Relaxed structures: GaSb/Zn0.9375Cd0.0625Te on GaSb(110)

Each layer is strained to the substrate's lattice, and an alloy is one quasirandom cell.

A superlattice of the two layers (Cd2Ga32Sb32Te32Zn30), relaxed in r2SCAN:
128
Lattice="8.6394 0 0 0 12.218 0 0 0 34.5801" pbc="T T T"
Sb 6.48 4.592 1.038
Sb 2.16 10.713 1.037
Sb 2.16 4.562 1.072
Ga 0.023 0.032 1.167
Ga 4.297 0.032 1.167
Ga 0.013 6.077 1.159
Ga 4.307 6.077 1.159
Sb 6.48 10.796 1.16
Ga 6.48 3.144 3.242
Sb 0 7.719 3.234
Sb 4.32 7.719 3.234
Ga 2.16 9.252 3.234
Sb 0.008 1.624 3.266
Sb 4.312 1.624 3.267
Ga 2.16 3.147 3.285
Ga 6.48 9.251 3.282
Ga -0.001 0.067 5.41
Ga 4.321 0.067 5.41
Sb 2.16 4.675 5.43
Sb 6.48 4.661 5.409
Ga 4.323 6.194 5.403
Ga 8.636 6.194 5.403
Sb 2.16 10.758 5.408
Sb 6.48 10.758 5.445
Sb 0.001 1.601 7.566
Sb 4.319 1.601 7.566
Ga 2.16 3.13 7.576
Ga 6.48 3.129 7.567
Sb 4.321 7.712 7.571
Sb 8.638 7.712 7.571
Ga 2.16 9.236 7.572
Ga 6.48 9.236 7.598
Ga 0.001 0.075 9.728
Ga 4.319 0.075 9.728
Sb 2.16 4.654 9.736
Sb 6.48 4.653 9.731
Ga 0 6.179 9.728
Ga 4.319 6.179 9.728
Sb 2.16 10.765 9.733
Sb 6.48 10.769 9.745
Sb 0 1.602 11.885
Sb 4.319 1.602 11.885
Ga 2.16 3.127 11.894
Ga 6.48 3.128 11.894
Sb 0 7.708 11.885
Sb 4.32 7.708 11.885
Ga 2.16 9.236 11.894
Ga 6.48 9.236 11.896
Ga 0 0.088 14.05
Ga 4.32 0.088 14.05
Sb 2.16 4.666 14.046
Sb 6.48 10.776 14.044
Sb 6.48 4.665 14.052
Ga 0 6.196 14.052
Ga 4.319 6.195 14.052
Sb 2.16 10.775 14.051
Ga 2.16 3.051 16.132
Ga 6.48 3.052 16.144
Ga 2.16 9.158 16.14
Ga 6.48 9.157 16.123
Sb 0.001 1.548 16.242
Sb 4.319 1.548 16.242
Sb 4.321 7.656 16.243
Sb 8.638 7.656 16.243
Zn 0.002 6.108 18.329
Zn 4.318 6.108 18.329
Te 6.48 10.646 18.349
Zn 0.002 12.201 18.316
Zn 4.317 12.201 18.316
Te 6.48 4.549 18.386
Te 2.16 4.557 18.364
Te 2.16 10.644 18.389
Te 0.006 1.466 20.508
Te 4.314 1.466 20.509
Zn 2.16 2.972 20.483
Zn 6.48 2.977 20.527
Te 0 7.561 20.544
Te 4.32 7.561 20.544
Zn 2.16 9.082 20.539
Zn 6.48 9.081 20.481
Te 6.48 10.721 22.537
Te 2.16 4.47 22.645
Te 6.48 4.508 22.678
Zn 0.02 6.004 22.671
Zn 4.299 6.005 22.671
Te 2.16 10.627 22.685
Zn 0.025 12.184 22.669
Zn 4.294 12.184 22.669
Te 0 1.463 24.843
Te 4.32 1.463 24.843
Zn 2.16 2.983 24.83
Zn 6.48 2.99 24.844
Te 0.095 7.477 24.846
Te 4.224 7.477 24.846
Zn 2.16 9.097 24.843
Cd 6.48 9.102 24.801
Te 2.16 4.485 27.002
Te 6.48 4.515 26.999
Zn 0.017 6.015 27.03
Zn 4.302 6.015 27.03
Te 2.16 10.623 26.996
Zn 0.023 12.177 27.011
Zn 4.296 12.177 27.011
Te 6.48 10.709 27.072
Zn 2.16 2.98 29.148
Zn 6.48 9.093 29.143
Te 0.011 1.478 29.166
Te 4.309 1.478 29.166
Zn 6.48 2.986 29.15
Te 0.001 7.567 29.168
Te 4.319 7.567 29.168
Zn 2.16 9.096 29.154
Te 6.48 10.699 31.217
Te 2.16 4.472 31.302
Te 6.48 4.503 31.306
Zn 0.018 5.996 31.297
Zn 4.302 5.996 31.297
Te 2.16 10.614 31.312
Zn 0.023 12.162 31.313
Zn 4.297 12.162 31.313
Te -0.001 1.486 33.476
Te 4.32 1.486 33.476
Zn 2.16 3.044 33.537
Zn 6.48 3.048 33.523
Te 0.093 7.503 33.467
Te 4.227 7.503 33.467
Zn 2.16 9.157 33.528
Cd 6.48 9.163 33.546
